Relaxed structures: Im-3m Fe(110) on Pnnm OsSb2(010)

10 cells of Fe(110) on 3 of OsSb2(010), with [1-1-2] along [101]; the film is strained by +3.3% and −3.3% in the plane and +0.0% along its normal. The learned potential PET-MAD placed the film on the substrate, for up to three pairs of terminations. DFT then relaxed up to 6 Å on each side of the interface, with the rest of the substrate held and the rest of the film rigid, and the same atoms of each slab alone.

The interface (Fe60Os21Sb42), relaxed in r2SCAN+rVV10:
123
Lattice="3.2256 5.95 0 -6.4512 5.95 0 0 0 48" pbc="T T F"
Sb -1.617 4.148 6.961
Sb 1.609 4.148 6.961
Sb -1.616 10.098 6.961
Os -3.227 5.864 8.197
Os -0.002 5.864 8.197
Os -3.227 11.814 8.197
Sb -1.615 1.901 8.915
Sb -4.84 7.851 8.915
Sb -1.615 7.851 8.915
Sb -3.227 4.85 10.492
Sb -0.002 4.85 10.492
Sb -3.228 10.8 10.492
Os -1.616 2.957 11.395
Os -4.841 8.907 11.395
Os -1.616 8.907 11.395
Sb 0 1.079 12.349
Sb -3.226 7.029 12.349
Sb 0 7.029 12.349
Sb -1.613 4.054 13.804
Sb 1.613 4.054 13.804
Sb -1.613 10.004 13.804
Os 0 0 14.752
Os -3.226 5.95 14.752
Os 0 5.95 14.752
Sb -1.613 1.896 15.7
Sb -4.838 7.846 15.7
Sb -1.613 7.846 15.7
Sb -3.226 4.871 17.156
Sb 0 4.871 17.156
Sb -3.226 10.821 17.156
Os -1.613 2.975 18.104
Os 1.613 2.975 18.104
Os -1.613 8.925 18.104
Sb 0 1.079 19.052
Sb -3.226 7.029 19.052
Sb 0 7.029 19.052
Sb -1.613 4.054 20.507
Sb 1.613 4.054 20.507
Sb -1.613 10.004 20.507
Os 0 0 21.455
Os -3.226 5.95 21.455
Os 0 5.95 21.455
Sb -1.613 1.896 22.404
Sb -4.838 7.846 22.404
Sb -1.613 7.846 22.404
Sb -3.226 4.871 23.859
Sb 0 4.871 23.859
Sb -3.226 10.821 23.859
Os -1.601 2.982 24.769
Os -4.86 8.883 24.834
Os -1.604 8.979 24.821
Sb -0.061 1.037 25.784
Sb -3.172 7.038 25.766
Sb 0.001 7.073 25.769
Sb -1.516 4.193 27.04
Sb 1.539 3.995 27.249
Sb -1.603 10.337 27.237
Os -2.868 5.967 28.22
Os 0.013 6.029 28.247
Os 2.875 5.88 28.32
Sb -1.655 2.121 28.802
Sb -4.839 7.552 28.799
Sb -1.62 8.108 28.865
Fe 1.31 4.844 30.593
Fe -3.527 4.856 30.666
Fe -0.969 6.002 30.695
Fe -5.799 6.027 30.785
Fe -2.865 9.621 30.83
Fe -1.282 3.656 30.911
Fe -3.206 7.235 30.871
Fe 0.961 2.501 31.067
Fe 1.696 7.128 31.061
Fe -0.482 8.403 31.06
Fe 0.051 4.252 32.85
Fe -2.227 5.43 32.822
Fe 2.603 5.412 32.843
Fe -1.557 10.193 32.841
Fe -4.486 6.613 32.868
Fe 0.321 6.598 32.921
Fe -1.914 7.804 32.895
Fe -4.128 9.007 32.906
Fe -0.281 1.855 32.985
Fe -2.52 3.055 32.963
Fe 1.021 2.453 34.929
Fe -1.24 3.647 34.927
Fe -3.511 4.829 34.89
Fe 1.324 4.831 34.895
Fe -5.768 6.018 34.898
Fe -0.947 6.015 34.899
Fe -3.191 7.206 34.905
Fe 1.644 7.205 34.935
Fe -0.618 8.398 34.922
Fe -2.861 9.597 34.898
Fe -0.285 1.852 36.929
Fe -2.543 3.042 36.929
Fe 0.037 4.232 36.929
Fe -2.22 5.422 36.929
Fe 2.618 5.422 36.929
Fe -4.478 6.612 36.929
Fe 0.36 6.612 36.929
Fe -1.898 7.802 36.929
Fe -4.156 8.992 36.929
Fe -1.575 10.182 36.929
Fe 1.005 2.447 38.948
Fe -1.253 3.637 38.948
Fe -3.511 4.827 38.948
Fe 1.328 4.827 38.948
Fe -5.769 6.017 38.948
Fe -0.93 6.017 38.948
Fe -3.188 7.207 38.948
Fe 1.65 7.207 38.948
Fe -0.608 8.397 38.948
Fe -2.866 9.587 38.948
Fe -0.285 1.852 40.967
Fe -2.543 3.042 40.967
Fe 0.037 4.232 40.967
Fe -2.22 5.422 40.967
Fe 2.618 5.422 40.967
Fe -4.478 6.612 40.967
Fe 0.36 6.612 40.967
Fe -1.898 7.802 40.967
Fe -4.156 8.992 40.967
Fe -1.575 10.182 40.967

The strained slab of Im-3m Fe(110) alone (Fe60), relaxed in r2SCAN+rVV10:
60
Lattice="3.2256 5.95 0 -6.4512 5.95 0 0 0 24" pbc="T T F"
Fe 1.019 2.355 6.969
Fe -1.239 3.545 6.969
Fe -3.497 4.735 6.969
Fe 1.341 4.735 6.969
Fe -5.755 5.925 6.969
Fe -0.917 5.925 6.969
Fe -3.175 7.115 6.969
Fe 1.664 7.115 6.969
Fe -0.594 8.305 6.969
Fe -2.852 9.495 6.969
Fe -0.271 1.76 8.964
Fe -2.529 2.95 8.964
Fe 0.051 4.14 8.964
Fe -2.207 5.33 8.964
Fe 2.631 5.33 8.964
Fe -4.465 6.52 8.964
Fe 0.374 6.52 8.964
Fe -1.884 7.71 8.964
Fe -4.142 8.9 8.964
Fe -1.562 10.09 8.964
Fe 1.019 2.355 10.989
Fe -1.239 3.545 10.989
Fe -3.497 4.735 10.989
Fe 1.341 4.735 10.989
Fe -5.755 5.925 10.989
Fe -0.917 5.925 10.989
Fe -3.175 7.115 10.989
Fe 1.664 7.115 10.989
Fe -0.594 8.305 10.989
Fe -2.852 9.495 10.989
Fe -0.272 1.76 13.009
Fe -2.529 2.95 13.009
Fe 0.051 4.14 13.009
Fe -2.207 5.33 13.009
Fe 2.631 5.33 13.009
Fe -4.465 6.52 13.009
Fe 0.374 6.52 13.009
Fe -1.884 7.71 13.009
Fe -4.142 8.9 13.009
Fe -1.562 10.09 13.009
Fe 1.019 2.355 15.028
Fe -1.239 3.545 15.028
Fe -3.497 4.735 15.028
Fe 1.341 4.735 15.028
Fe -5.755 5.925 15.028
Fe -0.917 5.925 15.028
Fe -3.175 7.115 15.028
Fe 1.664 7.115 15.028
Fe -0.594 8.305 15.028
Fe -2.852 9.495 15.028
Fe -0.272 1.76 17.047
Fe -2.529 2.95 17.047
Fe 0.051 4.14 17.047
Fe -2.207 5.33 17.047
Fe 2.631 5.33 17.047
Fe -4.465 6.52 17.047
Fe 0.374 6.52 17.047
Fe -1.884 7.71 17.047
Fe -4.142 8.9 17.047
Fe -1.562 10.09 17.047
